Relaxed structures: Pnma SrCO3(101) on Fm-3m ZrO2(110)

1 cell of SrCO3(101) on 3 of ZrO2(110), with [010] along [001]; the film is strained by +4.9% and −0.5% in the plane and −0.5% along its normal. The learned potential PET-MAD placed the film on the substrate, for up to three pairs of terminations. DFT then relaxed up to 6 Å on each side of the interface, with the rest of the substrate held and the rest of the film rigid, and the same atoms of each slab alone.

The strained slab of Pnma SrCO3(101) alone (16 C, 48 O and 16 Sr atoms), relaxed in r2SCAN+rVV10:
80
Lattice="0 5.0807 0 -10.7778 0 0 0 0 32" pbc="T T F"
O -10.459 0.236 6.991
O -10.47 3.06 6.977
C -0.219 4.189 7.259
Sr -1.934 1.645 7.366
O -4.311 0.54 7.667
O -4.243 2.754 7.783
O -1.4 4.191 7.839
C -4.88 1.652 7.944
Sr -8.633 1.658 8.04
O -6.084 1.665 8.458
O -8.047 4.199 8.785
Sr -5.471 4.205 9.457
C -9.075 4.202 9.559
O -1.912 1.662 9.783
O -9.603 0.235 9.933
O -9.623 3.091 9.918
C -3.051 1.667 10.404
Sr -1.313 4.189 10.421
O -3.624 0.557 10.692
O -3.555 2.787 10.786
O -6.791 0.251 11.637
O -6.822 3.097 11.578
Sr -9.064 1.674 11.982
C -7.316 4.212 11.991
O -0.907 0.585 12.368
O -0.698 2.789 12.551
O -8.388 4.21 12.725
Sr -4.869 1.674 12.753
C -1.324 1.696 12.85
O -4.439 4.211 13.509
O -2.315 1.695 13.675
C -5.434 4.206 14.329
O -9.148 1.696 14.448
Sr -1.881 4.224 14.423
O -6.047 3.103 14.624
O -5.855 0.237 14.803
C -10.215 1.669 15.176
Sr -8.455 4.192 15.22
O -0.022 0.56 15.468
O -10.639 2.774 15.687
O -3.314 3.129 16.312
O -3.161 0.26 16.517
Sr -5.502 1.708 16.768
C -3.753 4.234 16.807
O -8.117 0.585 17.182
O -7.907 2.789 17.364
O -4.819 4.21 17.538
Sr -1.301 1.674 17.566
C -8.534 1.696 17.663
O -0.871 4.211 18.322
O -9.525 1.695 18.488
C -1.866 4.206 19.142
Sr -9.091 4.224 19.236
O -5.58 1.696 19.261
O -2.479 3.103 19.437
O -2.287 0.237 19.617
C -6.647 1.669 19.989
Sr -4.887 4.192 20.033
O -7.159 0.54 20.333
O -7.149 2.77 20.426
O -10.407 3.103 21.198
O -10.326 0.248 21.304
Sr -1.858 1.704 21.564
C -0.127 4.221 21.583
O -4.356 0.563 22.064
O -4.325 2.782 22.088
O -1.269 4.231 22.199
C -4.88 1.675 22.443
Sr -8.486 1.684 22.532
O -5.907 1.682 23.216
O -7.86 4.216 23.571
Sr -5.319 4.224 23.958
C -9.076 4.234 24.058
O -1.776 1.701 24.162
O -9.719 3.136 24.193
O -9.643 0.266 24.329
Sr -1.251 4.248 24.612
C -2.954 1.703 24.742
O -3.495 0.577 25.006
O -3.479 2.833 25.027
